Relaxed structures: Fdd2 Y3Ge5(010) on P63/mmc AlTi4N3(0001)

3 cells of Y3Ge5(010) on 16 of AlTi4N3(0001), with [100] along [11-20]; the film is strained by +3.7% and +0.5% in the plane and −1.0% along its normal. The learned potential PET-MAD placed the film on the substrate, for up to three pairs of terminations. DFT then relaxed up to 6 Å on each side of the interface, with the rest of the substrate held and the rest of the film rigid, and the same atoms of each slab alone.

The interface (16 Al, 45 Ge, 48 N, 64 Ti and 27 Y atoms), relaxed in r2SCAN+rVV10:
200
Lattice="-5.957 0 0 -2.9785 -20.6355 0 0 0 36" pbc="T T F"
Al -7.45 -19.78 6.533
Al -4.472 -19.78 6.533
Al -5.961 -17.201 6.533
Al -2.982 -17.201 6.533
Al -7.45 -14.621 6.533
Al -4.472 -14.621 6.533
Al -5.961 -12.042 6.533
Al -2.982 -12.042 6.533
Al -4.472 -9.463 6.533
Al -1.493 -9.463 6.533
Al -5.961 -6.883 6.533
Al -2.982 -6.883 6.533
Al -4.472 -4.304 6.533
Al -1.493 -4.304 6.533
Al -5.961 -1.724 6.533
Al -2.982 -1.724 6.533
Ti -7.451 -18.058 8.755
Ti -4.472 -18.058 8.755
Ti -5.961 -15.478 8.755
Ti -2.983 -15.478 8.755
Ti -7.45 -12.899 8.755
Ti -4.472 -12.899 8.755
Ti -5.961 -10.319 8.755
Ti -2.983 -10.319 8.755
Ti -4.472 -7.74 8.755
Ti -1.493 -7.74 8.755
Ti -5.961 -5.16 8.755
Ti -2.983 -5.16 8.755
Ti -4.472 -2.581 8.755
Ti -1.493 -2.581 8.755
Ti -2.983 -0.001 8.755
Ti -0.004 -0.001 8.755
N -5.961 -18.917 9.907
N -2.982 -18.917 9.907
N -7.45 -16.337 9.907
N -4.471 -16.337 9.907
N -5.961 -13.758 9.907
N -2.982 -13.758 9.907
N -7.45 -11.178 9.907
N -4.471 -11.178 9.907
N -5.961 -8.599 9.907
N -2.982 -8.599 9.907
N -4.471 -6.019 9.907
N -1.493 -6.019 9.907
N -5.961 -3.44 9.907
N -2.982 -3.44 9.907
N -4.471 -0.861 9.907
N -1.493 -0.861 9.907
Ti -7.453 -19.777 11.103
Ti -4.474 -19.777 11.103
Ti -5.964 -17.197 11.103
Ti -2.985 -17.197 11.103
Ti -7.453 -14.618 11.103
Ti -4.474 -14.618 11.103
Ti -5.964 -12.038 11.103
Ti -2.985 -12.038 11.103
Ti -4.474 -9.459 11.103
Ti -1.496 -9.459 11.103
Ti -5.964 -6.88 11.103
Ti -2.985 -6.88 11.103
Ti -4.474 -4.3 11.103
Ti -1.496 -4.3 11.103
Ti -5.964 -1.721 11.103
Ti -2.985 -1.721 11.103
N -7.458 -12.913 12.338
N -4.482 -12.916 12.338
N -5.971 -10.311 12.322
N -2.989 -10.308 12.318
N -4.482 -7.724 12.346
N -1.499 -7.723 12.347
N -7.444 -18.052 12.355
N -4.468 -18.053 12.358
N -5.965 -15.48 12.357
N -2.988 -15.482 12.355
N -5.964 -5.168 12.37
N -2.986 -5.168 12.371
N -4.468 -2.587 12.358
N -1.491 -2.589 12.355
N -5.956 -0.002 12.353
N -2.979 0 12.352
Ti -7.466 -11.191 13.544
Ti -4.488 -11.185 13.542
Ti -5.952 -18.914 13.61
Ti -2.969 -18.917 13.6
Ti -7.454 -16.327 13.632
Ti -4.487 -16.331 13.628
Ti -5.984 -13.78 13.619
Ti -2.985 -13.765 13.614
Ti -5.98 -8.581 13.598
Ti -2.991 -8.573 13.579
Ti -4.47 -6.016 13.649
Ti -5.959 -3.458 13.623
Ti -2.978 -3.456 13.617
Ti -4.461 -0.863 13.613
Ti -1.484 -0.859 13.618
Ti -1.5 -6.026 13.661
N -5.992 -12.07 14.737
N -2.992 -12.047 14.737
N -4.513 -9.456 14.737
N -7.441 -19.8 14.835
N -4.442 -19.788 14.819
N -5.96 -17.16 14.832
N -2.977 -17.191 14.841
N -4.506 -14.599 14.83
N -1.495 -9.441 14.754
N -4.477 -4.312 14.848
N -5.94 -1.723 14.818
N -2.969 -1.721 14.829
N -7.462 -14.601 14.873
N -5.982 -6.913 14.886
N -2.979 -6.891 14.874
N -1.498 -4.328 14.866
Ti -3.003 -10.307 15.719
Ti -5.997 -10.36 15.841
Ti -7.415 -18.053 15.928
Ti -4.462 -18.083 15.913
Ti -4.48 -12.82 15.914
Ti -4.448 -2.583 15.943
Ti -1.467 -2.592 15.932
Ti -3.019 -15.43 15.991
Ti -7.481 -12.824 15.959
Ti -4.473 -7.816 15.956
Ti -5.958 -5.193 16.005
Ti -3.011 -5.172 16.032
Ti -5.93 -0.019 15.981
Ti -2.953 -0.018 15.973
Ti -5.988 -15.464 16.052
Ti -1.525 -7.792 16.101
Ge -2.985 -18.861 17.972
Ge -7.715 -16.557 18.024
Ge -5.902 -11.888 18.041
Ge -5.626 -9.106 17.987
Ge -2.86 -3.063 18.06
Ge -4.417 -0.597 18.129
Ge -4.221 -14.021 18.176
Ge -1.475 -5.737 18.172
Y -2.921 -10.543 18.411
Y -5.733 -3.3 18.659
Y -4.865 -16.736 18.809
Y -4.213 -6.869 19.145
Y -1.524 -0.314 19.168
Y -7.323 -14.071 19.331
Ge -1.329 -8.05 19.522
Y -5.824 -10.58 20.821
Ge -5.64 -18.693 20.872
Y -8.385 -17.838 20.856
Ge -2.856 -11.805 20.899
Y -2.611 -3.981 20.89
Ge -5.606 -4.882 20.977
Ge -3.039 -9.175 21.175
Ge -6.124 -15.996 21.407
Ge -6.218 -2.179 21.373
Ge -4.06 -20.149 22.149
Ge -7.08 -13.178 22.18
Ge -4.027 -6.415 22.208
Y -4.133 -14.032 22.328
Y -1.078 -7.139 22.358
Y -4.092 -0.265 22.358
Ge -8.222 -16.17 23.43
Ge -5.244 -9.291 23.43
Ge -2.265 -2.413 23.43
Y -5.53 -17.567 23.708
Y -2.552 -10.689 23.708
Y -5.53 -3.81 23.708
Ge -8.601 -18.651 23.792
Ge -5.622 -11.773 23.792
Ge -2.644 -4.894 23.792
Ge -4.12 -15.203 25.09
Ge -7.098 -8.324 25.09
Ge -4.12 -1.446 25.09
Y -7.013 -14.11 25.152
Y -4.035 -7.232 25.152
Y -1.056 -0.353 25.152
Ge -6.736 -19.605 25.46
Ge -3.758 -12.726 25.46
Ge -6.736 -5.848 25.46
Y -2.625 -17.459 26.533
Ge -5.64 -16.648 26.535
Y -5.604 -10.581 26.533
Ge -2.661 -9.77 26.535
Y -2.625 -3.702 26.533
Ge -5.64 -2.891 26.535
Ge -4.304 -19.662 27.795
Ge -7.283 -12.784 27.795
Ge -4.304 -5.905 27.795
Y -4.136 -14.149 27.995
Y -1.157 -7.27 27.995
Y -4.136 -0.392 27.995
Ge -6.986 -15.198 28.205
Ge -4.008 -8.32 28.205
Ge -1.029 -1.442 28.205
Y -5.595 -17.553 29.26
Y -2.616 -10.674 29.26
Y -5.595 -3.796 29.26
Ge -8.388 -18.743 29.396
Ge -5.41 -11.865 29.396
Ge -2.431 -4.986 29.396
Ge -2.832 -16.367 29.533
Ge -5.811 -9.489 29.533
Ge -2.832 -2.61 29.533

The strained slab of Fdd2 Y3Ge5(010) alone (45 Ge and 27 Y atoms), relaxed in r2SCAN+rVV10:
72
Lattice="-5.957 0 0 -2.9785 -20.6355 0 0 0 25.6" pbc="T T F"
Ge -5.662 -9.646 7.023
Ge -2.87 -18.886 7.109
Ge -2.72 -16.502 7.111
Ge -5.88 -12.007 7.114
Ge -3.03 -2.783 7.126
Y -5.779 -17.597 7.344
Y -2.826 -10.755 7.338
Y -5.946 -3.579 7.356
Ge -1.565 -5.993 8.157
Ge -4.362 -15.16 8.512
Y -7.305 -14.239 8.511
Ge -1.385 -8.441 8.479
Y -4.409 -7.367 8.547
Ge -4.431 -1.305 8.542
Y -1.464 -0.457 8.48
Ge -6.001 -18.914 9.896
Ge -3.013 -11.989 9.891
Ge -5.832 -5.035 9.91
Y -2.958 -3.927 9.928
Y -2.93 -17.683 9.993
Y -5.885 -10.803 9.989
Ge -5.923 -16.402 10.111
Ge -3.088 -9.439 10.203
Ge -6.126 -2.55 10.216
Ge -4.309 -20.189 11.31
Ge -7.296 -13.287 11.293
Y -4.363 -14.144 11.401
Y -1.388 -7.255 11.38
Ge -4.356 -6.53 11.357
Y -4.377 -0.39 11.421
Ge -2.546 -16.279 12.511
Ge -5.525 -9.401 12.511
Ge -2.546 -2.522 12.511
Y -5.811 -17.677 12.789
Y -2.833 -10.798 12.789
Y -5.811 -3.92 12.789
Ge -2.925 -18.761 12.873
Ge -5.904 -11.882 12.873
Ge -2.925 -5.004 12.873
Ge -4.401 -15.312 14.17
Y -7.294 -14.22 14.232
Ge -1.422 -8.434 14.17
Y -4.316 -7.341 14.232
Ge -4.401 -1.555 14.17
Y -1.337 -0.463 14.232
Ge -7.017 -19.714 14.541
Ge -4.039 -12.835 14.541
Ge -1.06 -5.957 14.541
Y -2.906 -17.569 15.614
Ge -5.921 -16.758 15.615
Y -5.885 -10.69 15.614
Ge -2.942 -9.879 15.615
Y -2.906 -3.811 15.614
Ge -5.921 -3.001 15.615
Ge -4.585 -19.772 16.875
Ge -7.564 -12.893 16.875
Ge -4.585 -6.015 16.875
Y -4.417 -14.258 17.075
Y -1.438 -7.38 17.075
Y -4.417 -0.501 17.075
Ge -7.267 -15.308 17.286
Ge -4.289 -8.43 17.286
Ge -1.31 -1.551 17.286
Y -5.876 -17.662 18.34
Y -2.897 -10.784 18.34
Y -5.876 -3.905 18.34
Ge -8.669 -18.853 18.476
Ge -5.691 -11.974 18.476
Ge -2.712 -5.096 18.476
Ge -3.113 -16.477 18.613
Ge -6.091 -9.598 18.613
Ge -3.113 -2.72 18.613

The interface (16 Al, 45 Ge, 48 N, 64 Ti and 27 Y atoms), relaxed in r2SCAN+rVV10:
200
Lattice="-5.957 0 0 -2.9785 -20.6355 0 0 0 38.4" pbc="T T F"
Al -7.45 -19.78 7.671
Al -4.472 -19.78 7.671
Al -5.961 -17.201 7.671
Al -2.982 -17.201 7.671
Al -7.45 -14.621 7.671
Al -4.472 -14.621 7.671
Al -5.961 -12.042 7.671
Al -2.982 -12.042 7.671
Al -4.472 -9.463 7.671
Al -1.493 -9.463 7.671
Al -5.961 -6.883 7.671
Al -2.982 -6.883 7.671
Al -4.472 -4.304 7.671
Al -1.493 -4.304 7.671
Al -5.961 -1.724 7.671
Al -2.982 -1.724 7.671
Ti -7.451 -18.058 9.892
Ti -4.472 -18.058 9.892
Ti -5.961 -15.478 9.892
Ti -2.983 -15.478 9.892
Ti -7.45 -12.899 9.892
Ti -4.472 -12.899 9.892
Ti -5.961 -10.319 9.892
Ti -2.983 -10.319 9.892
Ti -4.472 -7.74 9.892
Ti -1.493 -7.74 9.892
Ti -5.961 -5.16 9.892
Ti -2.983 -5.16 9.892
Ti -4.472 -2.581 9.892
Ti -1.493 -2.581 9.892
Ti -2.983 -0.001 9.892
Ti -0.004 -0.001 9.892
N -5.961 -18.917 11.045
N -2.982 -18.917 11.045
N -7.45 -16.337 11.045
N -4.471 -16.337 11.045
N -5.961 -13.758 11.045
N -2.982 -13.758 11.045
N -7.45 -11.178 11.045
N -4.471 -11.178 11.045
N -5.961 -8.599 11.045
N -2.982 -8.599 11.045
N -4.471 -6.019 11.045
N -1.493 -6.019 11.045
N -5.961 -3.44 11.045
N -2.982 -3.44 11.045
N -4.471 -0.861 11.045
N -1.493 -0.861 11.045
Ti -7.453 -19.777 12.241
Ti -4.474 -19.777 12.241
Ti -5.964 -17.197 12.241
Ti -2.985 -17.197 12.241
Ti -7.453 -14.618 12.241
Ti -4.474 -14.618 12.241
Ti -5.964 -12.038 12.241
Ti -2.985 -12.038 12.241
Ti -4.474 -9.459 12.241
Ti -1.496 -9.459 12.241
Ti -5.964 -6.88 12.241
Ti -2.985 -6.88 12.241
Ti -4.474 -4.3 12.241
Ti -1.496 -4.3 12.241
Ti -5.964 -1.721 12.241
Ti -2.985 -1.721 12.241
N -7.456 -18.058 13.495
N -4.476 -18.056 13.49
N -5.963 -15.476 13.485
N -2.986 -15.475 13.486
N -7.446 -12.897 13.482
N -4.47 -12.895 13.486
N -5.955 -10.333 13.484
N -2.982 -10.332 13.483
N -4.472 -7.741 13.471
N -1.493 -7.738 13.469
N -5.96 -5.151 13.487
N -2.984 -5.152 13.487
N -4.476 -2.587 13.501
N -1.498 -2.586 13.505
N -2.989 0 13.494
N -0.012 0 13.496
Ti -7.46 -16.334 14.74
Ti -4.468 -16.335 14.747
Ti -5.951 -13.761 14.734
Ti -2.979 -13.747 14.747
Ti -5.953 -8.62 14.715
Ti -2.984 -8.612 14.702
Ti -4.47 -6.019 14.732
Ti -1.496 -6.008 14.724
Ti -5.965 -18.907 14.767
Ti -2.995 -18.92 14.758
Ti -7.448 -11.172 14.754
Ti -4.46 -11.192 14.769
Ti -5.976 -3.441 14.773
Ti -2.984 -3.445 14.778
Ti -4.473 -0.868 14.752
Ti -1.508 -0.869 14.756
N -7.442 -14.592 15.942
N -4.473 -14.596 15.938
N -5.916 -12.028 15.936
N -4.47 -9.497 15.931
N -1.487 -9.491 15.911
N -5.943 -6.883 15.893
N -3 -6.888 15.9
N -7.466 -19.774 15.97
N -4.488 -19.762 15.991
N -5.985 -17.19 15.959
N -2.983 -17.201 15.985
N -2.981 -12.014 15.982
N -4.465 -4.347 15.991
N -1.497 -4.317 15.999
N -5.985 -1.723 15.97
N -2.98 -1.734 16.002
Ti -1.489 -7.752 16.883
Ti -5.968 -15.487 17.022
Ti -7.411 -12.837 17.043
Ti -4.472 -7.763 17.028
Ti -7.465 -18.048 17.143
Ti -4.491 -18.026 17.105
Ti -2.978 -15.433 17.074
Ti -2.981 -10.271 17.114
Ti -5.963 -5.234 17.113
Ti -4.498 -2.613 17.061
Ti -3.002 -0.002 17.094
Ti -0.026 0 17.088
Ti -4.427 -12.909 17.154
Ti -5.97 -10.298 17.184
Ti -2.955 -5.232 17.175
Ti -1.49 -2.585 17.187
Ge -3.153 -3.41 19.082
Ge -3.043 -18.965 19.18
Ge -7.537 -16.332 19.205
Ge -2.282 -13.848 19.212
Ge -5.945 -12.315 19.209
Ge -4.783 -6.452 19.244
Ge -4.386 -9.177 19.264
Ge -1.558 -0.685 19.3
Y -1.571 -7.912 19.591
Y -4.616 -0.995 19.714
Y -4.766 -15.213 19.82
Y -6.396 -4.135 20.303
Y -6.13 -18.588 20.552
Y -3.29 -11.536 20.669
Ge -6.242 -10.338 20.752
Ge -2.971 -5.578 20.817
Ge -3.306 -17.37 21.127
Ge -3.657 -3.018 21.545
Y -7.751 -15.007 22.148
Y -4.613 -7.994 22.14
Ge -4.808 -13.875 22.292
Ge -1.618 -7.335 22.329
Y -1.57 -1.038 22.346
Ge -4.5 -0.104 22.342
Ge -5.381 -16.8 22.907
Ge -5.751 -3.265 23.247
Ge -2.837 -10.12 23.332
Ge -3.054 -12.65 23.607
Y -6.014 -11.497 23.583
Ge -5.958 -19.323 23.666
Y -2.921 -18.438 23.73
Ge -6.016 -5.736 23.667
Y -2.952 -4.705 23.688
Ge -7.579 -16.061 25.019
Ge -4.6 -9.182 25.019
Ge -1.622 -2.304 25.019
Y -4.508 -14.977 25.099
Y -1.53 -8.098 25.099
Y -4.508 -1.22 25.099
Ge -4.229 -20.457 25.376
Ge -7.207 -13.578 25.376
Ge -4.229 -6.7 25.376
Y -6.025 -18.291 26.491
Ge -3.058 -17.567 26.535
Y -3.046 -11.413 26.491
Ge -6.036 -10.689 26.535
Y -6.025 -4.534 26.491
Ge -3.058 -3.81 26.535
Ge -7.85 -20.419 27.608
Ge -4.871 -13.541 27.608
Ge -1.893 -6.662 27.608
Y -7.607 -14.998 27.909
Y -4.628 -8.12 27.909
Y -1.65 -1.241 27.909
Ge -4.572 -16.055 27.967
Ge -1.594 -9.176 27.967
Ge -4.572 -2.298 27.967
Ge -5.99 -19.47 29.341
Y -3.136 -18.414 29.337
Ge -3.012 -12.591 29.341
Y -6.114 -11.535 29.337
Ge -5.99 -5.713 29.341
Y -3.136 -4.657 29.337
Ge -6.276 -17.024 29.737
Ge -3.298 -10.145 29.737
Ge -6.276 -3.267 29.737
Y -4.629 -14.702 30.552
Y -1.65 -7.823 30.552
Y -4.629 -0.945 30.552
Ge -7.597 -14.077 30.809
Ge -4.618 -7.198 30.809
Ge -1.64 -0.32 30.809

The strained slab of Fdd2 Y3Ge5(010) alone (45 Ge and 27 Y atoms), relaxed in r2SCAN+rVV10:
72
Lattice="-5.957 0 0 -2.9785 -20.6355 0 0 0 25.6" pbc="T T F"
Ge -7.767 -13.786 7.006
Ge -4.789 -6.908 7.006
Ge -1.81 -0.029 7.006
Ge -7.375 -16.171 7.156
Ge -4.397 -9.292 7.156
Ge -1.418 -2.414 7.156
Y -4.568 -14.984 7.282
Y -1.59 -8.105 7.282
Y -4.568 -1.227 7.282
Ge -3.003 -19.501 8.318
Ge -5.981 -12.622 8.318
Ge -3.003 -5.744 8.318
Y -6.091 -18.442 8.542
Y -3.112 -11.564 8.542
Y -6.091 -4.685 8.542
Ge -3.291 -17.087 8.76
Ge -6.269 -10.209 8.76
Ge -3.291 -3.33 8.76
Y -7.568 -14.888 9.997
Ge -4.616 -14.066 10.005
Y -4.59 -8.009 9.997
Ge -1.637 -7.187 10.005
Y -1.611 -1.131 9.997
Ge -4.616 -0.309 10.005
Ge -5.72 -17.023 11.095
Ge -2.742 -10.144 11.095
Ge -5.72 -3.265 11.095
Y -3.017 -18.424 11.388
Y -5.995 -11.545 11.388
Y -3.017 -4.667 11.388
Ge -6.082 -19.51 11.454
Ge -3.104 -12.631 11.454
Ge -6.082 -5.753 11.454
Ge -7.585 -16.081 12.774
Ge -4.607 -9.203 12.774
Ge -1.628 -2.324 12.774
Y -4.515 -14.997 12.855
Y -1.537 -8.119 12.855
Y -4.515 -1.24 12.855
Ge -4.235 -20.477 13.132
Ge -7.214 -13.599 13.132
Ge -4.235 -6.72 13.132
Y -6.031 -18.312 14.247
Y -3.053 -11.433 14.247
Y -6.031 -4.555 14.247
Ge -3.064 -17.588 14.291
Ge -6.043 -10.71 14.291
Ge -3.064 -3.831 14.291
Ge -7.856 -20.44 15.364
Ge -4.878 -13.561 15.364
Ge -1.899 -6.683 15.364
Ge -4.579 -16.075 15.723
Y -7.613 -15.018 15.664
Ge -1.601 -9.197 15.723
Y -4.635 -8.14 15.664
Ge -4.579 -2.318 15.723
Y -1.656 -1.262 15.664
Ge -5.997 -19.49 17.097
Y -3.142 -18.434 17.093
Ge -3.018 -12.612 17.097
Y -6.121 -11.556 17.093
Ge -5.997 -5.733 17.097
Y -3.142 -4.677 17.093
Ge -6.283 -17.044 17.493
Ge -3.304 -10.166 17.493
Ge -6.283 -3.287 17.493
Y -4.635 -14.722 18.308
Y -1.657 -7.844 18.308
Y -4.635 -0.965 18.308
Ge -7.603 -14.097 18.564
Ge -4.625 -7.219 18.564
Ge -1.647 -0.34 18.564
